Relaxed structures from a DFT study of a single Mo adatom on W(110), with half a layer of O in threefold hollows (2×1)

They can include metastable forms and reference structures, such as a clean host or a free molecule. Learned potentials proposed many of the starting structures, and made any amorphous part.

A clean slab (O8W64), relaxed in r2SCAN+rVV10 with the first 32 atoms held:
72
Lattice="10.9511 0 0 -3.6504 10.3248 0 0 0 23.4" pbc="T T F"
W 0.913 1.291 2
W 3.65 1.291 2
W 6.388 1.291 2
W 9.126 1.291 2
W 0 3.872 2
W 2.738 3.872 2
W 5.476 3.872 2
W 8.213 3.872 2
W -0.913 6.453 2
W 1.825 6.453 2
W 4.563 6.453 2
W 7.301 6.453 2
W -1.825 9.034 2
W 0.913 9.034 2
W 3.65 9.034 2
W 6.388 9.034 2
W 0 0 4.235
W 2.738 0 4.235
W 5.476 0 4.235
W 8.213 0 4.235
W -0.913 2.581 4.235
W 1.825 2.581 4.235
W 4.563 2.581 4.235
W 7.301 2.581 4.235
W -1.825 5.162 4.235
W 0.913 5.162 4.235
W 3.65 5.162 4.235
W 6.388 5.162 4.235
W -2.738 7.744 4.235
W 0 7.744 4.235
W 2.738 7.744 4.235
W 5.476 7.744 4.235
W 0.902 1.3 6.5
W 3.631 1.302 6.461
W 6.378 1.3 6.5
W 9.107 1.302 6.461
W -0.01 3.882 6.5
W 2.719 3.883 6.461
W 5.465 3.882 6.5
W 8.194 3.883 6.461
W -0.923 6.463 6.5
W 1.806 6.465 6.461
W 4.553 6.463 6.5
W 7.282 6.465 6.461
W -1.835 9.044 6.5
W 0.894 9.046 6.461
W 3.64 9.044 6.5
W 6.369 9.046 6.461
W 5.376 0.083 8.663
W 10.851 0.083 8.663
W 1.84 2.557 8.718
W 7.316 2.557 8.718
W 4.463 2.664 8.663
W 9.939 2.664 8.663
W 0.927 5.138 8.718
W 6.403 5.138 8.718
W 3.551 5.246 8.663
W 9.026 5.246 8.663
W 0.015 7.719 8.718
W 5.49 7.719 8.718
W 2.638 7.827 8.663
W 8.114 7.827 8.663
W -0.898 10.3 8.718
W 4.578 10.3 8.718
O 1.331 0.91 9.856
O 6.807 0.91 9.856
O 0.419 3.491 9.856
O 5.894 3.491 9.856
O -0.494 6.072 9.856
O 4.982 6.072 9.856
O -1.406 8.653 9.856
O 4.069 8.653 9.856

A clean slab (O8W64), relaxed in rev-vdW-DF2 with the first 32 atoms held:
72
Lattice="10.9511 0 0 -3.6504 10.3248 0 0 0 23.4" pbc="T T F"
W 0.913 1.291 2
W 3.65 1.291 2
W 6.388 1.291 2
W 9.126 1.291 2
W 0 3.872 2
W 2.738 3.872 2
W 5.476 3.872 2
W 8.213 3.872 2
W -0.913 6.453 2
W 1.825 6.453 2
W 4.563 6.453 2
W 7.301 6.453 2
W -1.825 9.034 2
W 0.913 9.034 2
W 3.65 9.034 2
W 6.388 9.034 2
W 0 0 4.235
W 2.738 0 4.235
W 5.476 0 4.235
W 8.213 0 4.235
W -0.913 2.581 4.235
W 1.825 2.581 4.235
W 4.563 2.581 4.235
W 7.301 2.581 4.235
W -1.825 5.162 4.235
W 0.913 5.162 4.235
W 3.65 5.162 4.235
W 6.388 5.162 4.235
W -2.738 7.744 4.235
W 0 7.744 4.235
W 2.738 7.744 4.235
W 5.476 7.744 4.235
W 0.901 1.301 6.511
W 3.631 1.304 6.472
W 6.376 1.301 6.511
W 9.106 1.304 6.472
W -0.012 3.882 6.511
W 2.718 3.885 6.472
W 5.464 3.882 6.511
W 8.194 3.885 6.472
W -0.924 6.463 6.511
W 1.805 6.467 6.472
W 4.551 6.463 6.511
W 7.281 6.467 6.472
W -1.837 9.045 6.511
W 0.893 9.048 6.472
W 3.639 9.045 6.511
W 6.368 9.048 6.472
W 5.37 0.091 8.689
W 10.846 0.091 8.689
W 1.831 2.566 8.737
W 7.307 2.566 8.737
W 4.458 2.672 8.689
W 9.933 2.672 8.689
W 0.919 5.147 8.737
W 6.394 5.147 8.737
W 3.545 5.253 8.689
W 9.021 5.253 8.689
W 0.006 7.729 8.737
W 5.482 7.729 8.737
W 2.632 7.835 8.689
W 8.108 7.835 8.689
W -0.907 10.31 8.737
W 4.569 10.31 8.737
O 1.329 0.919 9.894
O 6.805 0.919 9.894
O 0.417 3.5 9.894
O 5.892 3.5 9.894
O -0.496 6.081 9.894
O 4.98 6.081 9.894
O -1.408 8.662 9.894
O 4.067 8.662 9.894

A clean slab (O8W64), relaxed in RPBE with the first 32 atoms held:
72
Lattice="10.9511 0 0 -3.6504 10.3248 0 0 0 23.4" pbc="T T F"
W 0.913 1.291 2
W 3.65 1.291 2
W 6.388 1.291 2
W 9.126 1.291 2
W 0 3.872 2
W 2.738 3.872 2
W 5.476 3.872 2
W 8.213 3.872 2
W -0.913 6.453 2
W 1.825 6.453 2
W 4.563 6.453 2
W 7.301 6.453 2
W -1.825 9.034 2
W 0.913 9.034 2
W 3.65 9.034 2
W 6.388 9.034 2
W 0 0 4.235
W 2.738 0 4.235
W 5.476 0 4.235
W 8.213 0 4.235
W -0.913 2.581 4.235
W 1.825 2.581 4.235
W 4.563 2.581 4.235
W 7.301 2.581 4.235
W -1.825 5.162 4.235
W 0.913 5.162 4.235
W 3.65 5.162 4.235
W 6.388 5.162 4.235
W -2.738 7.744 4.235
W 0 7.744 4.235
W 2.738 7.744 4.235
W 5.476 7.744 4.235
W 0.902 1.3 6.547
W 3.63 1.304 6.506
W 6.377 1.3 6.547
W 9.106 1.304 6.506
W -0.011 3.881 6.547
W 2.718 3.885 6.506
W 5.465 3.881 6.547
W 8.193 3.885 6.506
W -0.924 6.462 6.547
W 1.805 6.466 6.506
W 4.552 6.462 6.547
W 7.281 6.466 6.506
W -1.836 9.043 6.547
W 0.892 9.047 6.506
W 3.639 9.043 6.547
W 6.368 9.047 6.506
W 5.371 0.089 8.748
W 10.847 0.089 8.748
W 4.459 2.67 8.748
W 9.934 2.67 8.748
W 3.546 5.252 8.748
W 9.022 5.252 8.748
W 2.633 7.833 8.748
W 8.109 7.833 8.748
W 1.828 2.567 8.803
W 7.303 2.567 8.803
W 0.915 5.149 8.803
W 6.391 5.149 8.803
W 0.003 7.73 8.803
W 5.478 7.73 8.803
W -0.91 10.311 8.803
W 4.566 10.311 8.803
O 1.327 0.917 9.983
O 6.803 0.917 9.983
O 0.415 3.499 9.983
O 5.89 3.499 9.983
O -0.498 6.08 9.983
O 4.978 6.08 9.983
O -1.411 8.661 9.983
O 4.065 8.661 9.983
